Tetragonal Cs2AlH5 from first principles

This crystal was built from K2AlH5 (P4/mmm; itself a constructed crystal) by replacing K by Cs.

How was it computed?
VASP relaxed the cell in HSE06, with PBE PAW potentials (H, Al, Cs_sv), a 520 eV cutoff, Gaussian smearing of 0.02 eV, 25% exact exchange screened at 0.2 1/Å. That geometry also served for G0W0@r2SCAN (VASP).

Computing times, on virtual CPUs of a shared Intel Xeon server
Method | k-points | One run
HSE06 (VASP) | 4×4×7 | not given
r2SCAN (VASP) | 4×4×7 | not given
SCAN (GPAW) | 4×4×7 | 84 s on 2 CPUs
r2SCANh (VASP) | 3×3×5 | not given
G0W0@r2SCAN (VASP) | 3×3×4 | not given
evGW0@PBEsol (VASP) | 2×2×4 | not given
G0W0+BSE (VASP) | 5×5×8 | not given
One run is the wall time to compute the 8-atom cell from scratch, at fixed geometry with those k-points, plus any analysis of its bands, orbitals and charges, which differs between methods. Semilocal runs correct the energies, forces and stresses of r2SCANh (VASP) for a coarse k-mesh, and a single run's time leaves them out. The time of a method with +BSE in its name includes its semilocal bands and screening, but not the run whose gap it borrows.

The G0W0@r2SCAN k-mesh misses a band edge, which was reached by a step of 0.16 eV along the r2SCAN bands.

Where are the atoms?
data_Cs2AlH5
_symmetry_space_group_name_H-M 'P4/mmm'
_symmetry_Int_Tables_number 123
_cell_length_a 6.389
_cell_length_b 6.389
_cell_length_c 3.881
_cell_angle_alpha 90
_cell_angle_beta 90
_cell_angle_gamma 90
loop_
_atom_site_label
_atom_site_fract_x
_atom_site_fract_y
_atom_site_fract_z
H1 0 0 0.5
H2 0.1914 0.1914 0
Al1 0 0 0
Cs1 0 0.5 0.5

What does the calculation predict?
Property | HSE06 | G0W0@r2SCAN
Band gap (eV) | 3.15 | 4.34
Formation energy (eV/atom) | −0.263 | n/a
Volume per atom (Å³) | 19.80 | n/a

In HSE06 the gap is indirect. The self-consistent evGW0@PBEsol in the program VASP gives a band gap of 4.44 eV. Local-orbital LDA in the program SIESTA disagrees on the formation energy, giving −0.482 eV/atom. PBEsol+D3(BJ) in the program GPAW disagrees on the volume per atom, giving 17.98 Å³. Excitons were added by the Bethe-Salpeter equation (G0W0+BSE, in VASP), on r2SCAN bands moved rigidly to the gap of G0W0@r2SCAN. In tests, such excitons' binding energies lay 10 to 90% above those of published calculations. The ions are held still. In a polar crystal their screening weakens the real binding, at times severalfold if it is well under 1 eV. The equation's k-mesh and limited bands can put its refractive index 5% off, or 10% near the absorption edge. Too narrow a borrowed gap puts the excitons too low by as much, and an index too high. In G0W0+BSE, the lowest direct exciton's binding energy is 0.90 eV and the mean refractive index at 589 nm is 1.83. The binding energy counts from the smallest direct gap, and that exciton is dark or weak.

What is known of its stability?
At 0 K, PBEsol in the program Quantum ESPRESSO finds no imaginary vibration at the zone centre, though the machine-learned potential SevenNet-0 finds it unstable, with imaginary vibration at the zone centre (down to 396i cm⁻¹).